Relaxed crystal structures

Na5Al(PO4)2F2 (P-3), relaxed in r2SCAN:
{"group": "P-3", "cell": {"a": 10.439, "c": 6.579}, "sites": [["Na", "1a", 0, 0, 0], ["Na", "1b", 0, 0, 0.5], ["Na", "2d", "1/3", "2/3", 0.0863], ["Na", "2d", "1/3", "2/3", 0.5249], ["Na", "3e", 0.5, 0, 0], ["Na", "6g", 0.145, 0.3152, 0.2666], ["Al", "3f", 0.5, 0, 0.5], ["P", "6g", 0.1843, 0.3705, 0.75], ["O", "6g", 0.0786, 0.6498, 0.7018], ["O", "6g", 0.0973, 0.201, 0.7437], ["O", "6g", 0.1278, 0.4317, 0.5782], ["O", "6g", 0.1747, 0.4316, 0.9563], ["F", "6g", 0.1376, 0.6175, 0.3104]]}

Na2AlNbO5 (Ima2), relaxed in r2SCAN:
{"group": "Ima2", "cell": {"a": 13.664, "b": 5.743, "c": 5.534}, "sites": [["Na", "8c", 0.1232, 0.0364, 0.495], ["Nb", "4a", 0, 0, 0.0044], ["Al", "4b", 0.25, 0.908, 0.9838], ["O", "8c", 0.9836, 0.2526, 0.2849], ["O", "8c", 0.1414, 0.0636, 0.0493], ["O", "4b", 0.25, 0.8372, 0.6743]]}

Na2AlNbO5 (Cc), relaxed in r2SCAN:
{"group": "Ia", "cell": {"a": 13.685, "b": 5.744, "c": 5.516, "beta": 89.64}, "sites": [["Na", "4a", 0.1232, 0.0339, 0.495], ["Na", "4a", 0.375, 0.0439, 0.4973], ["Nb", "4a", -0.0006, 0.0044, 0.0037], ["Al", "4a", 0.2498, 0.907, 0.9852], ["O", "4a", 0.9839, 0.2268, 0.3134], ["O", "4a", 0.0147, 0.7185, 0.2571], ["O", "4a", 0.1408, 0.0608, 0.0535], ["O", "4a", 0.3583, 0.0616, 0.0496], ["O", "4a", 0.2498, 0.8391, 0.6743]]}

Na2AlTaO5 (Cc), relaxed in r2SCAN:
{"group": "Ia", "cell": {"a": 13.767, "b": 5.694, "c": 5.501, "beta": 89.79}, "sites": [["Na", "4a", 0.1225, 0.0326, 0.497], ["Na", "4a", 0.3766, 0.0377, 0.5009], ["Ta", "4a", -0.0003, 0.0015, 0.0128], ["Al", "4a", 0.2498, 0.9093, 0.9776], ["O", "4a", 0.9844, 0.2336, 0.2963], ["O", "4a", 0.015, 0.7314, 0.2597], ["O", "4a", 0.1408, 0.062, 0.0421], ["O", "4a", 0.3587, 0.062, 0.0385], ["O", "4a", 0.2497, 0.8382, 0.6672]]}

Na2AlTaO5 (Pnma), relaxed in r2SCAN:
{"group": "Pnma", "cell": {"a": 5.497, "b": 13.813, "c": 5.669}, "sites": [["Na", "8d", 0.0198, 0.1223, 0.4685], ["Al", "4c", 0.0486, 0.25, 0.9113], ["Ta", "4a", 0, 0, 0], ["O", "4c", 0.3578, 0.25, 0.8359], ["O", "8d", 0.011, 0.6408, 0.9364], ["O", "8d", 0.2314, 0.516, 0.2686]]}

Na4Al2TaNbO10 (Pm), relaxed in r2SCAN:
{"group": "Pm", "cell": {"a": 5.506, "b": 13.791, "c": 5.686, "beta": 89.96}, "sites": [["Na", "2c", 0.025, 0.3731, 0.4685], ["Na", "2c", 0.5273, 0.3732, 0.0299], ["Na", "2c", 0.989, 0.129, 0.5344], ["Na", "2c", 0.4904, 0.1291, 0.9656], ["Nb", "2c", 0.0104, 0.2503, 0.0016], ["Ta", "2c", 0.5096, 0.2503, 0.498], ["Al", "1b", 0.0437, 0.5, 0.9103], ["Al", "1b", 0.5432, 0.5, 0.5879], ["Al", "1a", 0.9455, 0, 0.0903], ["Al", "1a", 0.4454, 0, 0.4098], ["O", "1b", 0.3526, 0.5, 0.8353], ["O", "1b", 0.8522, 0.5, 0.6638], ["O", "1a", 0.6367, 0, 0.1645], ["O", "1a", 0.1366, 0, 0.3353], ["O", "2c", 0.0022, 0.1095, 0.9371], ["O", "2c", 0.5015, 0.1095, 0.5626], ["O", "2c", 0.9814, 0.3911, 0.0635], ["O", "2c", 0.4809, 0.3912, 0.435], ["O", "2c", 0.2256, 0.2342, 0.2686], ["O", "2c", 0.7252, 0.2342, 0.2309], ["O", "2c", 0.7632, 0.2664, 0.7292], ["O", "2c", 0.2633, 0.2663, 0.7686]]}

Na4Al2TaNbO10 (Pm), relaxed in PBE0:
{"group": "Pm", "cell": {"a": 5.529, "b": 13.756, "c": 5.718, "beta": 90.04}, "sites": [["Na", "2c", 0.025, 0.3742, 0.4685], ["Na", "2c", 0.5281, 0.3743, 0.0504], ["Na", "2c", 0.9983, 0.1302, 0.5477], ["Na", "2c", 0.5033, 0.1307, 0.9736], ["Nb", "2c", 0.0147, 0.2506, 0.0079], ["Ta", "2c", 0.513, 0.2506, 0.5112], ["Al", "1b", 0.0454, 0.5, 0.9154], ["Al", "1b", 0.5444, 0.5, 0.6037], ["Al", "1a", 0.9343, 0, 0.1044], ["Al", "1a", 0.4341, 0, 0.4169], ["O", "1b", 0.3557, 0.5, 0.8501], ["O", "1b", 0.855, 0.5, 0.6699], ["O", "1a", 0.6265, 0, 0.176], ["O", "1a", 0.1262, 0, 0.3454], ["O", "2c", -0.016, 0.1104, 0.9523], ["O", "2c", 0.4844, 0.11, 0.5691], ["O", "2c", 0.9813, 0.391, 0.0676], ["O", "2c", 0.4791, 0.3914, 0.4513], ["O", "2c", 0.2573, 0.2366, 0.2416], ["O", "2c", 0.7577, 0.2369, 0.2784], ["O", "2c", 0.7236, 0.2649, 0.7733], ["O", "2c", 0.2233, 0.2646, 0.7469]]}

NaSrAlTiO5 (C2), relaxed in r2SCAN:
{"group": "I112", "cell": {"a": 13.941, "b": 5.736, "c": 5.517, "gamma": 88.24}, "sites": [["Na", "4c", 0.1071, 0.0227, 0.497], ["Sr", "4c", 0.3761, 0.0322, 0.4986], ["Ti", "2a", 0, 0, -0.0046], ["Ti", "2b", 0.5, 0, -0.008], ["Al", "4c", 0.2505, 0.9156, 0.9861], ["O", "4c", 0.9857, 0.2654, 0.2708], ["O", "4c", 0.5114, 0.2536, 0.2772], ["O", "4c", 0.1384, 0.0485, 0.0507], ["O", "4c", 0.356, 0.0715, 0.0252], ["O", "4c", 0.2408, 0.8264, 0.6819]]}

Na4GaAlTa2O10 (Pmc21), relaxed in r2SCAN:
{"group": "Pmc2_1", "cell": {"a": 13.95, "b": 5.679, "c": 5.514}, "sites": [["Na", "4c", 0.1271, 0.2816, 0.987], ["Na", "4c", 0.3678, 0.2162, 0.0292], ["Ta", "4c", 0.2473, 0.7501, 0.0065], ["Al", "2a", 0, 0.8391, 0.9497], ["Ga", "2b", 0.5, 0.6633, 0.0563], ["O", "4c", 0.2315, 0.0146, 0.2349], ["O", "4c", 0.2631, 0.4834, 0.7654], ["O", "4c", 0.1081, 0.686, 0.0067], ["O", "4c", 0.3863, 0.8133, 0.9828], ["O", "2a", 0, 0.9158, 0.6419], ["O", "2b", 0.5, 0.6137, 0.3853]]}

Na8Al4Ta3NbO20 (P21/m), relaxed in r2SCAN:
{"group": "P2_1/m", "cell": {"a": 5.497, "b": 13.811, "c": 11.343, "beta": 90.01}, "sites": [["Na", "4f", 0.0193, 0.122, 0.266], ["Na", "4f", 0.0199, 0.1222, 0.7657], ["Na", "4f", 0.4801, 0.6224, 0.0157], ["Na", "4f", 0.48, 0.6219, 0.5156], ["Al", "2e", 0.0486, 0.25, 0.0445], ["Al", "2e", 0.0488, 0.25, 0.5445], ["Al", "2e", 0.5487, 0.25, 0.2058], ["Al", "2e", 0.5485, 0.25, 0.7056], ["Ta", "2a", 0, 0, 0], ["Ta", "4f", 0.4999, 0, 0.2498], ["Nb", "2c", 0, 0, 0.5], ["O", "2e", 0.3578, 0.25, 0.0822], ["O", "2e", 0.3579, 0.25, 0.5819], ["O", "2e", 0.8579, 0.25, 0.1682], ["O", "2e", 0.8577, 0.25, 0.6679], ["O", "4f", 0.0112, 0.6408, 0.0317], ["O", "4f", 0.0111, 0.6408, 0.5318], ["O", "4f", 0.2314, 0.5161, 0.3652], ["O", "4f", 0.2307, 0.516, 0.8655], ["O", "4f", 0.2692, 0.016, 0.1153], ["O", "4f", 0.2689, 0.0161, 0.6157], ["O", "4f", 0.4891, 0.1408, 0.2819], ["O", "4f", 0.4887, 0.1409, 0.7819]]}

Na16Al8Ta5Nb3O40 (P1), relaxed in r2SCAN:
{"group": "P1", "cell": {"a": 5.505, "b": 13.795, "c": 11.366, "alpha": 90.01, "beta": 89.99, "gamma": 90.01}, "sites": [["Na", "1a", 0.026, 0.373, 0.2342], ["Na", "1a", 0.0257, 0.373, 0.7341], ["Na", "1a", 0.5285, 0.3732, 0.0148], ["Na", "1a", 0.5283, 0.3731, 0.5148], ["Na", "1a", 0.9897, 0.1288, 0.267], ["Na", "1a", 0.9894, 0.1288, 0.7669], ["Na", "1a", 0.4914, 0.129, 0.4826], ["Na", "1a", 0.4913, 0.129, 0.9827], ["Na", "1a", 0.001, 0.6288, 0.2328], ["Na", "1a", 0.0024, 0.6284, 0.7332], ["Na", "1a", 0.4996, 0.6291, 0.0161], ["Na", "1a", 0.5031, 0.6283, 0.5161], ["Na", "1a", 0.9649, 0.8726, 0.2653], ["Na", "1a", 0.9654, 0.8725, 0.7656], ["Na", "1a", 0.4653, 0.8729, 0.4841], ["Na", "1a", 0.4629, 0.8725, 0.9842], ["Nb", "1a", 0.0105, 0.2501, 0.0006], ["Nb", "1a", 0.0105, 0.2501, 0.5006], ["Ta", "1a", 0.5096, 0.2501, 0.2486], ["Ta", "1a", 0.5095, 0.2502, 0.7487], ["Nb", "1a", -0.0182, 0.75, -0.001], ["Ta", "1a", -0.0162, 0.75, 0.4992], ["Ta", "1a", 0.483, 0.75, 0.2505], ["Ta", "1a", 0.4832, 0.75, 0.7499], ["Al", "1a", 0.0427, 0.4996, 0.4549], ["Al", "1a", 0.0426, 0.4994, 0.9549], ["Al", "1a", 0.5425, 0.4995, 0.2941], ["Al", "1a", 0.5423, 0.4995, 0.7941], ["Al", "1a", 0.9441, -0.0004, 0.0446], ["Al", "1a", 0.9445, -0.0005, 0.5447], ["Al", "1a", 0.4443, -0.0004, 0.205], ["Al", "1a", 0.4445, -0.0003, 0.7051], ["O", "1a", 0.3516, 0.499, 0.4174], ["O", "1a", 0.3515, 0.499, 0.9175], ["O", "1a", 0.8514, 0.499, 0.3318], ["O", "1a", 0.8512, 0.499, 0.8319], ["O", "1a", 0.6352, -0.0011, 0.0818], ["O", "1a", 0.6356, -0.0008, 0.582], ["O", "1a", 0.1354, -0.001, 0.1675], ["O", "1a", 0.1355, -0.001, 0.6677], ["O", "1a", 0.001, 0.1092, 0.4686], ["O", "1a", 0.0006, 0.1092, 0.9685], ["O", "1a", 0.5003, 0.1092, 0.281], ["O", "1a", 0.5003, 0.1093, 0.7811], ["O", "1a", 0.9802, 0.3908, 0.032], ["O", "1a", 0.9803, 0.3908, 0.5318], ["O", "1a", 0.4796, 0.3908, 0.2172], ["O", "1a", 0.4795, 0.3909, 0.7172], ["O", "1a", 0.2242, 0.2338, 0.1345], ["O", "1a", 0.2243, 0.2339, 0.6346], ["O", "1a", 0.724, 0.2339, 0.1151], ["O", "1a", 0.724, 0.2339, 0.6151], ["O", "1a", 0.7633, 0.2661, 0.3642], ["O", "1a", 0.7633, 0.2662, 0.8642], ["O", "1a", 0.2636, 0.266, 0.3846], ["O", "1a", 0.2635, 0.2661, 0.8847], ["O", "1a", 0.0057, 0.8908, 0.4677], ["O", "1a", 0.0058, 0.8907, 0.9677], ["O", "1a", 0.5059, 0.8908, 0.2819], ["O", "1a", 0.5058, 0.8908, 0.7818], ["O", "1a", 0.9857, 0.6091, 0.0309], ["O", "1a", 0.9849, 0.609, 0.531], ["O", "1a", 0.4858, 0.6091, 0.2183], ["O", "1a", 0.4853, 0.609, 0.7182], ["O", "1a", 0.227, 0.7659, 0.1338], ["O", "1a", 0.2256, 0.7658, 0.6332], ["O", "1a", 0.7266, 0.7658, 0.1163], ["O", "1a", 0.7258, 0.7658, 0.616], ["O", "1a", 0.7599, 0.734, 0.3663], ["O", "1a", 0.7597, 0.7338, 0.8661], ["O", "1a", 0.2598, 0.7339, 0.3834], ["O", "1a", 0.2601, 0.7339, 0.8826]]}

Na4Al2TaNbO10 (P21), relaxed in r2SCAN:
{"group": "P2_1", "cell": {"a": 5.511, "b": 13.783, "c": 5.69, "beta": 89.97}, "sites": [["Na", "2a", 0.0335, 0.3731, 0.4685], ["Na", "2a", 0.5359, 0.3733, 0.0307], ["Na", "2a", 0.9989, 0.1292, 0.535], ["Na", "2a", 0.5004, 0.1293, 0.9657], ["Nb", "2a", 0.0185, 0.2501, 0.0022], ["Ta", "2a", 0.5176, 0.2503, 0.4982], ["Al", "2a", 0.0494, 0.4995, 0.9097], ["Al", "2a", 0.5492, 0.4996, 0.5893], ["O", "2a", 0.3581, 0.4988, 0.8353], ["O", "2a", 0.858, 0.4988, 0.6644], ["O", "2a", 0.0064, 0.1092, 0.9379], ["O", "2a", 0.5058, 0.1093, 0.5626], ["O", "2a", 0.9869, 0.3909, 0.0644], ["O", "2a", 0.4863, 0.391, 0.4351], ["O", "2a", 0.2328, 0.234, 0.268], ["O", "2a", 0.7324, 0.234, 0.2323], ["O", "2a", 0.7687, 0.2662, 0.7301], ["O", "2a", 0.2688, 0.266, 0.7685]]}

Na4GaAlTa2O10 (Cc), relaxed in r2SCAN:
{"group": "Ia", "cell": {"a": 28.154, "b": 5.711, "c": 5.523, "beta": 90.04}, "sites": [["Na", "4a", 0, 0.5073, 0.02], ["Na", "4a", 0.1256, 0.5372, 0.0133], ["Na", "4a", 0.8747, 0.5482, 0.0289], ["Na", "4a", 0.2421, 0.5458, 0.0558], ["Ta", "4a", 0.0696, 0.0032, 0.005], ["Ta", "4a", 0.9313, 0.0051, 0.0082], ["Al", "4a", 0.1906, 0.0948, 0.0462], ["Ga", "4a", 0.3082, 0.9031, 0.0544], ["O", "4a", 0.0006, 0.0535, -0.0293], ["O", "4a", 0.0766, 0.2657, 0.219], ["O", "4a", 0.0614, 0.7301, 0.7554], ["O", "4a", 0.9252, 0.2702, 0.2148], ["O", "4a", 0.9394, 0.7258, 0.7595], ["O", "4a", 0.1382, 0.935, 0.977], ["O", "4a", 0.8631, 0.939, 0.969], ["O", "4a", 0.1877, 0.1594, 0.356], ["O", "4a", 0.3123, 0.8754, 0.3842], ["O", "4a", 0.2453, -0.0359, 0.9781]]}
